Relaxed surfaces of W2TaAs (P4/nmm)

Miller indices refer to the conventional cell with roughly a = 3.2 Å, c = 12.7 Å. A slab's termination, or an adsorbate's site, needn't be the most stable one. Unless it was free, the lattice is the bulk crystal's, which may come from another functional.

A (001) slab (2 As, 2 Ta and 4 W atoms), relaxed in r2SCAN:
8
Lattice="3.2756 0 0 0 3.2756 0 0 0 25.1576" pbc="T T F"
As 2.457 2.457 7.468
Ta 0.819 0.819 8.68
W 2.457 2.457 10.291
W 0.819 0.819 11.789
W 2.457 2.457 13.369
W 0.819 0.819 14.867
Ta 2.457 2.457 16.477
As 0.819 0.819 17.69

A (111) slab (10 As, 10 Ta and 20 W atoms), relaxed in r2SCAN:
40
Lattice="4.6324 0 0 2.3162 12.6079 0 0 0 25.8914" pbc="T T F"
As 4.632 7.794 6.704
Ta 2.316 8.394 7.64
W 4.632 9.869 8.191
As 4.632 4.027 8.532
W 2.316 11.219 8.542
W 2.316 0.153 8.859
W 4.632 1.527 9.075
Ta 2.316 3.114 9.147
As 2.316 6.531 9.454
Ta 4.632 7.676 9.824
W 2.316 9.283 10.261
W 4.632 10.785 10.66
W 2.316 12.327 10.973
W 2.316 1.244 11.21
Ta 4.632 2.921 11.436
As 2.316 4.084 11.54
As 4.632 6.01 11.878
Ta 2.316 7.141 12.14
W 4.632 8.79 12.467
W 2.316 10.313 12.786
W 4.632 11.924 13.106
W 4.632 0.84 13.424
Ta 2.316 2.489 13.751
As 4.633 3.619 14.013
As 2.316 5.545 14.351
Ta 4.632 6.709 14.456
W 2.316 8.385 14.681
W 4.632 9.91 14.918
W 2.316 11.452 15.232
W 2.316 0.346 15.63
Ta 4.632 1.954 16.068
As 2.316 3.098 16.437
Ta 2.316 6.516 16.744
W 4.633 8.103 16.817
W 2.316 9.476 17.033
W 4.632 11.018 17.35
As 4.633 5.602 17.36
W 2.316 12.368 17.7
Ta 2.316 1.235 18.251
As 4.633 1.835 19.188

A (112) slab (10 As, 10 Ta and 20 W atoms), relaxed in r2SCAN with the first 16 atoms held:
40
Lattice="4.6324 0 0 0 13.2307 0 0 0 27.1697" pbc="T T F"
W 2.316 11.133 11.692
As 0 4.777 11.789
Ta 2.316 5.883 12.202
W 0 12.531 12.215
Ta 2.316 0.86 12.798
W 0 7.443 12.785
As 0 1.966 13.211
W 2.316 8.841 13.308
W 0 10.322 13.862
As 2.316 3.966 13.959
Ta 0 5.072 14.372
W 2.316 11.72 14.384
Ta 0 0.049 14.967
W 2.316 6.632 14.955
As 2.316 1.155 15.381
W 0 8.03 15.478
As 0 7.327 6.837
Ta 2.316 7.745 7.874
W 0 9.105 8.657
W 2.316 10.391 9.17
As 2.316 5.665 9.426
W 0 11.877 9.706
Ta 0 6.722 9.988
W 2.316 13.203 10.151
As 2.316 2.551 10.297
Ta 0 1.519 10.645
W 2.316 8.228 10.621
W 0 9.642 11.238
W 2.316 9.521 15.932
Ta 2.316 4.414 16.525
W 0 10.935 16.549
As 0 3.381 16.872
W 0 5.96 17.019
Ta 2.316 12.441 17.182
W 2.316 7.286 17.464
As 0 0.267 17.743
W 0 8.772 17.999
W 2.316 10.058 18.513
Ta 0 11.418 19.296
As 2.316 11.836 20.333

A (112) slab (16 As, 16 Ta and 32 W atoms), relaxed in r2SCAN with the first 16 atoms held:
64
Lattice="4.6324 0 0 0 13.2307 0 0 0 33.6784" pbc="T T F"
Ta 0 0.049 14.967
W 2.316 6.632 14.955
As 2.316 1.155 15.381
W 0 8.03 15.478
W 2.316 9.511 16.031
As 0 3.155 16.128
Ta 2.316 4.261 16.542
W 0 10.909 16.554
W 0 5.821 17.125
Ta 2.316 12.469 17.137
As 0 0.344 17.55
W 2.316 7.219 17.647
W 0 8.7 18.201
As 2.316 2.345 18.298
Ta 0 3.45 18.711
W 2.316 10.099 18.723
As 0 7.42 6.812
Ta 2.316 7.836 7.849
W 0 9.147 8.688
W 2.316 10.406 9.261
As 2.316 5.719 9.352
W 0 11.859 9.821
Ta 0 6.762 9.925
As 2.316 2.507 10.189
W 2.316 13.168 10.245
Ta 0 1.5 10.587
W 2.316 8.23 10.648
W 0 9.625 11.298
As 0 4.779 11.676
W 2.316 11.08 11.853
Ta 2.316 5.89 12.125
W 0 12.533 12.314
Ta 2.316 0.935 12.766
W 0 7.395 12.789
As 0 2.038 13.108
W 2.316 8.8 13.371
As 2.316 3.962 13.88
W 0 10.295 13.938
Ta 0 5.065 14.328
W 2.316 11.729 14.44
W 2.316 5.002 19.238
Ta 0 11.665 19.351
W 0 6.435 19.74
As 2.316 12.769 19.798
W 2.316 7.931 20.307
As 0 1.462 20.57
Ta 2.316 2.565 20.912
W 0 9.335 20.89
W 0 4.197 21.364
Ta 2.316 10.84 21.553
W 2.316 5.65 21.825
As 0 11.952 22.002
W 0 7.105 22.38
W 2.316 8.5 23.03
Ta 0 1.999 23.091
W 2.316 3.562 23.433
As 2.316 0.993 23.49
Ta 0 9.968 23.754
W 0 4.871 23.857
As 2.316 11.011 24.327
W 2.316 6.324 24.418
W 0 7.583 24.99
Ta 2.316 8.895 25.829
As 0 9.31 26.866

A (110) slab (10 As, 10 Ta and 20 W atoms), relaxed in r2SCAN:
40
Lattice="4.6324 0 0 0 12.3933 0 0 0 24.1647" pbc="T T F"
As 2.316 4.58 6.745
As 0 7.813 6.745
Ta 0 3.747 7.455
Ta 2.316 8.646 7.455
W 0 0.789 7.746
W 2.316 2.179 7.677
W 0 10.215 7.677
W 2.316 11.605 7.746
As 0 5.212 9.582
As 2.316 7.181 9.582
Ta 2.316 4.022 9.706
Ta 0 8.371 9.706
W 0 2.333 9.832
W 2.316 10.06 9.832
W 2.316 0.791 9.905
W 0 11.603 9.905
W 0 0.824 12.082
W 2.316 2.372 12.082
Ta 0 4.079 12.082
As 2.316 5.19 12.082
As 0 7.204 12.082
Ta 2.316 8.315 12.082
W 0 10.021 12.082
W 2.316 11.57 12.082
W 2.316 0.791 14.259
W 0 2.333 14.333
W 2.316 10.06 14.333
W 0 11.603 14.259
Ta 2.316 4.022 14.458
Ta 0 8.371 14.458
As 0 5.212 14.583
As 2.316 7.181 14.583
W 0 0.789 16.419
W 2.316 11.605 16.419
W 2.316 2.179 16.488
W 0 10.215 16.488
Ta 0 3.747 16.71
Ta 2.316 8.646 16.71
As 2.316 4.58 17.419
As 0 7.813 17.419

A (322) slab (24 As, 24 Ta and 48 W atoms), relaxed in r2SCAN:
96
Lattice="11.8102 0 0 -2.7254 12.5258 0 0 0 26.3825" pbc="T T F"
As 10.706 5.062 7.055
Ta 8.391 3.942 7.559
As 3.476 5.315 7.961
As 5.727 8.958 8.043
W 8.273 1.426 8.199
Ta 1.066 4.499 8.309
W 10.633 2.857 8.383
W 5.609 11.342 8.628
W 10.624 0.027 8.91
As -1.488 8.696 8.937
W 1.1 1.621 9.068
Ta 7.942 9.609 9.103
W 3.356 3.067 9.213
Ta 5.616 4.683 9.236
As 7.873 5.967 9.173
W -1.652 11.224 9.474
W 3.356 0.165 9.75
W 5.701 1.768 9.794
W 7.928 3.318 10.046
Ta 10.18 5.046 10.007
Ta 0.619 9.724 10.001
As 2.938 8.766 10.117
As 0.672 6.262 10.174
W 2.934 11.404 10.306
W 7.929 0.337 10.648
W 10.188 1.908 10.767
W 0.666 3.491 10.839
Ta 5.193 9.688 10.83
Ta 2.934 5.203 10.906
As 5.177 6.466 11.135
W 7.47 11.366 11.185
W 0.664 0.414 11.421
As 7.477 8.514 11.38
W 2.954 2.048 11.578
W 5.225 3.654 11.725
Ta -2.052 9.728 11.773
Ta 7.472 5.435 11.861
W 0.232 11.478 12.032
As 9.763 6.626 12.082
W 5.23 0.542 12.258
As 0.228 8.644 12.327
W 7.489 2.236 12.448
W 9.765 3.837 12.602
Ta 2.494 9.863 12.677
Ta 0.219 5.562 12.76
W 4.776 11.6 12.936
W 9.775 0.666 13.138
As 2.507 6.738 13.069
W 0.218 2.365 13.244
As 4.761 8.819 13.313
W 2.492 3.957 13.446
Ta 7.049 9.995 13.622
Ta 4.774 5.694 13.705
W -2.497 11.719 13.781
W 2.504 0.795 13.935
W 4.763 2.489 14.125
As 7.04 6.913 14.055
As 9.315 8.93 14.301
W 7.036 4.078 14.35
Ta -0.204 10.121 14.521
Ta 9.32 5.828 14.609
W 2.043 11.902 14.657
W 7.04 0.983 14.804
W 9.33 2.617 14.961
As -0.209 7.043 15.002
W -0.202 4.191 15.198
As 2.091 9.09 15.248
Ta 4.334 10.354 15.477
W 6.602 12.066 15.544
W -0.194 1.123 15.616
Ta 2.075 5.868 15.553
W 2.065 2.694 15.734
W 4.334 4.153 16.077
As 6.596 9.294 16.208
As 4.33 6.791 16.265
W -0.661 12.239 16.336
Ta 6.649 5.833 16.382
Ta 8.898 10.511 16.376
W 4.292 1.262 16.589
W 6.638 2.866 16.633
W 8.92 4.332 16.909
Ta 1.652 10.873 17.147
As -0.605 9.589 17.209
W 3.912 12.49 17.169
W 8.894 1.41 17.315
Ta -0.674 5.948 17.279
As 8.756 6.861 17.446
W -0.631 3.004 17.472
W 1.658 4.215 17.755
W 11.17 0.174 18
Ta 6.202 11.057 18.073
W 1.72 1.605 18.183
As 1.541 6.599 18.339
As 3.792 10.242 18.422
Ta -1.124 11.614 18.823
As 8.372 10.494 19.328

A (321) slab (24 As, 24 Ta and 48 W atoms), relaxed in r2SCAN:
96
Lattice="11.8102 0 0 4.5424 12.4266 0 0 0 25.8969" pbc="T T F"
As 10.216 7.696 7.136
As 7.878 3.979 7.406
Ta 12.523 8.888 7.531
W 12.629 11.444 7.965
As 5.631 7.479 8.092
W 8.008 1.651 8.182
As 3.293 4.266 8.27
Ta 8.038 8.339 8.334
W 10.269 10.013 8.261
Ta 5.67 3.393 8.515
W 5.725 0.446 8.562
W 7.988 11.285 8.851
W 3.464 1.806 9.017
W 5.736 9.857 9.104
As 13.028 7.001 9.304
Ta 3.474 8.255 9.268
W 1.189 0.367 9.409
Ta 13.006 3.345 9.43
As 10.698 4.342 9.476
W 15.197 11.208 9.575
W 10.699 1.706 9.859
Ta 10.721 7.961 10.049
W 12.968 9.697 9.963
Ta 8.437 3.453 10.232
W 8.423 0.282 10.317
As 8.433 6.713 10.317
W 10.706 11.148 10.562
W 6.154 1.813 10.734
As 6.143 4.676 10.691
W 8.423 9.561 10.766
Ta 6.158 7.838 10.973
W 3.879 0.25 11.1
Ta 3.868 3.485 11.195
As 3.888 6.626 11.295
W 6.131 11.057 11.38
W 1.587 1.761 11.59
As 13.407 4.632 11.654
W 3.86 9.482 11.659
W 11.123 0.201 11.938
Ta 13.414 7.723 11.936
Ta 11.136 3.434 12.11
As 11.131 6.559 12.25
W 13.407 10.96 12.264
W 8.853 1.719 12.496
W 11.128 9.373 12.546
As 8.862 4.509 12.623
W 6.579 0.148 12.827
Ta 8.862 7.652 12.84
Ta 6.582 3.38 13.057
W 8.865 10.884 13.069
As 6.582 6.523 13.274
W 4.316 1.659 13.351
W 6.591 9.313 13.401
W 2.037 0.071 13.633
As 4.313 4.473 13.647
Ta 4.308 7.598 13.786
Ta 2.03 3.309 13.961
W 4.321 10.831 13.959
W 11.584 1.55 14.238
As 13.847 6.4 14.243
W 13.857 9.271 14.307
W 13.856 12.401 14.517
As 11.556 4.406 14.602
Ta 11.576 7.547 14.701
W 11.565 10.781 14.797
Ta 9.286 3.194 14.924
W 7.021 1.471 15.131
As 9.301 6.355 15.206
W 9.29 9.219 15.163
W 9.28 12.31 15.334
As 7.011 4.319 15.58
W 7.021 10.75 15.579
Ta 7.007 7.579 15.665
Ta 4.724 3.071 15.848
W 2.477 1.334 15.933
W 4.745 9.325 16.038
W 4.789 12.251 16.322
As 4.746 6.69 16.421
Ta 14.248 7.687 16.467
W 14.255 10.665 16.488
Ta 11.97 2.776 16.629
As 2.416 4.03 16.593
W 9.709 1.175 16.792
W 11.98 9.226 16.879
W 11.998 12.174 17.046
W 9.719 10.586 17.335
Ta 9.774 7.638 17.382
W 5.176 1.019 17.635
Ta 7.407 2.693 17.563
As 12.151 6.766 17.627
W 7.436 9.38 17.714
As 9.814 3.553 17.805
W 7.358 12.015 17.932
Ta 2.921 2.144 18.366
As 7.566 7.053 18.491
As 5.228 3.336 18.761
